Relaxed structures from a DFT study of atomic H adsorbed on Mo(321) precovered with 10.8 H per nm²

They can include metastable forms and reference structures, such as a clean host or a free molecule. Learned potentials proposed many of the starting structures, and made any amorphous part.

A slab (H19Mo99), relaxed in rev-vdW-DF2 with the first 45 atoms held:
118
Lattice="13.6343 0 0 -5.9991 12.2436 0 0 0 22.5" pbc="T T F"
Mo 0 0 6
Mo 2.363 1.36 6
Mo 4.727 2.721 6
Mo 7.09 4.081 6
Mo 9.453 5.442 6
Mo -1.818 6.802 6
Mo 0.545 8.162 6
Mo 2.909 9.523 6
Mo 5.272 10.883 6
Mo 9.271 0.291 6.841
Mo 11.635 1.652 6.841
Mo 0.364 3.012 6.841
Mo 2.727 4.373 6.841
Mo 5.09 5.733 6.841
Mo 7.453 7.093 6.841
Mo -3.818 8.454 6.841
Mo -1.454 9.814 6.841
Mo 0.909 11.175 6.841
Mo 4.908 0.583 7.683
Mo 7.272 1.943 7.683
Mo 9.635 3.304 7.683
Mo -1.636 4.664 7.683
Mo 0.727 6.025 7.683
Mo 3.09 7.385 7.683
Mo 5.454 8.745 7.683
Mo 7.817 10.106 7.683
Mo -3.454 11.466 7.683
Mo 0.545 0.875 8.525
Mo 2.909 2.235 8.525
Mo 5.272 3.595 8.525
Mo 7.635 4.956 8.525
Mo 9.998 6.316 8.525
Mo -1.272 7.677 8.525
Mo 1.091 9.037 8.525
Mo 3.454 10.397 8.525
Mo 5.817 11.758 8.525
Mo 9.817 1.166 9.366
Mo 12.18 2.526 9.366
Mo 0.909 3.887 9.366
Mo 3.272 5.247 9.366
Mo 5.636 6.608 9.366
Mo 7.999 7.968 9.366
Mo -3.272 9.328 9.366
Mo -0.909 10.689 9.366
Mo 1.454 12.049 9.366
Mo 3.085 0.112 10.215
Mo 5.451 1.472 10.219
Mo 7.813 2.835 10.22
Mo 10.181 4.194 10.223
Mo -1.095 5.557 10.225
Mo 1.269 6.916 10.216
Mo 3.629 8.274 10.222
Mo 5.991 9.637 10.22
Mo -5.278 10.994 10.219
Mo 1.115 1.769 11.049
Mo 12.384 0.423 11.069
Mo 3.472 3.135 11.069
Mo 5.834 4.501 11.066
Mo 8.2 5.864 11.066
Mo -3.071 7.224 11.065
Mo -0.709 8.585 11.067
Mo 1.657 9.945 11.067
Mo 4.02 11.307 11.069
Mo 8.002 0.69 11.874
Mo 10.365 2.053 11.878
Mo -0.897 3.409 11.898
Mo 1.457 4.766 11.876
Mo 3.813 6.122 11.884
Mo 6.174 7.486 11.877
Mo 8.539 8.852 11.871
Mo -2.727 10.211 11.872
Mo -0.361 11.572 11.871
Mo 3.68 0.911 12.773
Mo 6.046 2.276 12.772
Mo 8.405 3.638 12.774
Mo 10.767 5.007 12.775
Mo -0.513 6.366 12.756
Mo 1.858 7.732 12.773
Mo 4.216 9.074 12.774
Mo 6.583 10.434 12.768
Mo -4.685 11.803 12.769
Mo 12.862 1.256 13.504
Mo 1.616 2.612 13.544
Mo 4 3.974 13.495
Mo 6.331 5.344 13.498
Mo 8.675 6.709 13.5
Mo -2.601 8.076 13.494
Mo -0.231 9.433 13.503
Mo 2.135 10.787 13.504
Mo 4.497 12.144 13.505
H -0.872 7.712 14.243
Mo 6.185 0.119 14.33
H 0.968 0.867 14.259
Mo 8.549 1.484 14.331
H 3.361 2.218 14.257
Mo 10.916 2.853 14.335
H 5.714 3.591 14.269
Mo -0.359 4.175 14.332
H 8.058 4.955 14.262
Mo 1.993 5.571 14.33
H 10.41 6.323 14.255
Mo 4.339 6.907 14.335
Mo 6.717 8.284 14.328
H 1.5 9.042 14.263
Mo -4.546 9.652 14.328
H 3.871 10.396 14.259
Mo -2.182 11.008 14.331
H 6.233 11.746 14.254
H 1.367 3.723 15.121
H 0.347 5.672 15.28
H 7.285 0.968 15.632
H 9.656 2.322 15.635
H -1.611 3.672 15.646
H 3.083 6.407 15.645
H 5.458 7.75 15.628
H 7.824 9.128 15.628
H -3.445 10.492 15.633
H -1.069 11.835 15.634
